Relaxed surfaces of MnCd2Te3 (I-4m2)

Miller indices refer to the conventional cell with roughly a = 4.6 Å, c = 19.4 Å. A slab's termination, or an adsorbate's site, needn't be the most stable one. Unless it was free, the lattice is the bulk crystal's, which may come from another functional.

A (116) slab (12 Cd, 6 Mn and 18 Te atoms), relaxed in r2SCAN:
36
Lattice="6.4807 0 0 0 13.7262 0 0 0 25.9749" pbc="T T F"
Te 1.665 6.827 7.006
Te 1.591 11.512 7.008
Te 1.728 2.223 7.159
Cd 0.384 9.147 7.818
Mn 0.422 0.02 7.93
Cd 0.402 4.536 7.924
Cd 3.104 6.822 9.415
Cd 3.115 11.473 9.364
Te 4.747 0.078 9.548
Mn 3.124 2.29 9.473
Te 4.734 9.145 9.605
Te 4.746 4.501 9.709
Te 1.516 2.372 11.723
Te 1.536 6.79 11.836
Te 1.533 11.435 11.769
Cd 6.38 0.027 11.894
Mn 6.377 4.589 11.922
Cd 6.375 9.116 11.936
Cd 3.134 2.332 14.038
Te 4.777 4.657 14.138
Mn 3.137 6.859 14.052
Cd 3.139 11.42 14.081
Te 4.773 0.012 14.205
Te 4.757 9.075 14.251
Te 1.505 6.947 16.265
Te 1.493 2.302 16.369
Te 1.506 11.37 16.426
Mn 6.364 9.157 16.501
Cd 6.344 4.626 16.559
Cd 6.355 13.701 16.61
Mn 3.661 11.426 18.044
Cd 3.642 6.911 18.05
Cd 3.624 2.3 18.156
Te 4.968 9.224 18.816
Te 4.905 4.619 18.969
Te 4.831 13.661 18.965

A (100) slab (20 Cd, 10 Mn and 30 Te atoms), relaxed in r2SCAN:
60
Lattice="9.1597 0 0 0 19.4043 0 0 0 23.5397" pbc="T T F"
Te 0.011 1.45 7.046
Te 4.59 1.45 7.046
Te 0.013 8.182 6.984
Te 4.593 8.182 6.984
Te 0.009 14.504 6.962
Te 4.589 14.504 6.962
Cd 2.301 2.799 7.796
Cd 6.88 2.799 7.796
Mn 2.303 9.328 7.79
Mn 6.883 9.328 7.79
Cd 2.299 15.838 7.764
Cd 6.879 15.838 7.764
Mn 0.01 0.144 9.426
Mn 4.59 0.144 9.426
Cd 0.013 6.692 9.37
Cd 4.593 6.692 9.37
Cd 0.011 13.066 9.379
Cd 4.59 13.066 9.379
Te 2.303 5.004 9.481
Te 6.882 5.004 9.481
Te 2.3 11.368 9.536
Te 6.88 11.368 9.536
Te 2.3 18.02 9.49
Te 6.88 18.02 9.49
Te 0.008 1.619 11.77
Te 4.588 1.619 11.77
Cd 2.298 3.335 11.77
Cd 6.878 3.335 11.77
Te 0.008 8.275 11.77
Te 4.588 8.275 11.77
Mn 2.298 9.806 11.77
Mn 6.878 9.806 11.77
Te 0.008 14.647 11.77
Te 4.588 14.647 11.77
Cd 2.298 16.331 11.77
Cd 6.878 16.331 11.77
Te 2.296 11.368 14.003
Te 6.876 11.368 14.003
Te 2.296 18.02 14.05
Te 6.876 18.02 14.05
Mn 0.006 0.144 14.114
Mn 4.586 0.144 14.114
Te 2.294 5.004 14.058
Te 6.873 5.004 14.058
Cd 0.003 6.692 14.169
Cd 4.583 6.692 14.169
Cd 0.006 13.066 14.161
Cd 4.585 13.066 14.161
Cd 2.295 2.799 15.744
Cd 6.875 2.799 15.744
Mn 2.293 9.328 15.75
Mn 6.873 9.328 15.75
Cd 2.297 15.838 15.776
Cd 6.877 15.838 15.776
Te 0.006 1.45 16.494
Te 4.586 1.45 16.494
Te 0.003 8.182 16.555
Te 4.583 8.182 16.555
Te 0.007 14.504 16.577
Te 4.587 14.504 16.577

A (001) slab (8 Cd, 4 Mn and 12 Te atoms), relaxed in r2SCAN with the first 14 atoms held:
24
Lattice="6.4731 0 0 0 6.4807 0 0 0 33.7843" pbc="T T F"
Te 4.855 1.62 12.201
Te 1.618 4.861 12.201
Mn 0 0 13.707
Mn 3.237 3.24 13.707
Te 1.618 1.62 15.214
Te 4.855 4.861 15.214
Cd 3.237 0 16.892
Cd 0 3.24 16.892
Te 4.855 1.62 18.559
Te 1.618 4.861 18.559
Cd 0 0 20.225
Cd 3.237 3.24 20.225
Te 1.618 1.62 21.903
Te 4.855 4.861 21.903
Cd 3.237 3.24 8.684
Te 1.379 1.381 8.794
Te 5.094 5.1 8.794
Cd 3.237 0 10.503
Cd 0 3.24 10.503
Mn 3.237 0 23.441
Mn 0 3.24 23.441
Cd 0 0 24.892
Te 4.61 1.865 24.959
Te 1.864 4.616 24.959

A (110) slab (16 Cd, 8 Mn and 24 Te atoms), relaxed in r2SCAN:
48
Lattice="6.4731 0 0 0 19.4043 0 0 0 27.3415" pbc="T T F"
Cd 0.08 6.51 8.598
Cd 6.393 12.894 8.598
Te 1.9 4.6 8.685
Te 4.573 14.805 8.685
Te 4.75 1.54 8.831
Te 4.692 8.378 8.75
Te 1.781 11.026 8.75
Te 1.723 17.865 8.831
Mn 0 0 10.123
Cd 6.449 3.232 10.303
Cd 0.024 16.172 10.303
Cd 3.236 6.494 10.366
Mn 0 9.702 10.398
Cd 3.237 12.91 10.366
Mn 3.237 0 10.45
Te 4.906 4.897 12.032
Te 1.594 8.157 12.027
Te 4.879 11.247 12.027
Te 1.567 14.508 12.032
Te 1.566 1.501 12.078
Te 4.907 17.903 12.078
Cd 3.304 3.23 13.634
Mn 3.237 9.702 13.569
Cd 3.169 16.174 13.634
Cd 0.068 6.472 13.707
Cd 6.405 12.933 13.707
Mn 0 0 13.772
Te 4.831 1.545 15.314
Te 1.67 4.805 15.309
Te 4.803 8.201 15.263
Te 1.671 11.203 15.263
Te 4.804 14.599 15.309
Te 1.642 17.859 15.314
Mn 3.237 0 16.944
Mn 0 9.702 16.891
Cd 6.472 3.208 16.976
Cd 3.213 6.47 17.038
Cd 3.26 12.934 17.038
Cd 0.001 16.197 16.976
Mn 3.237 9.702 17.218
Te 1.513 8.163 18.51
Te 4.96 11.242 18.51
Te 1.455 1.324 18.591
Te 5.018 18.08 18.591
Cd 3.316 3.192 18.744
Te 5.136 5.103 18.657
Te 1.337 14.302 18.657
Cd 3.157 16.212 18.744
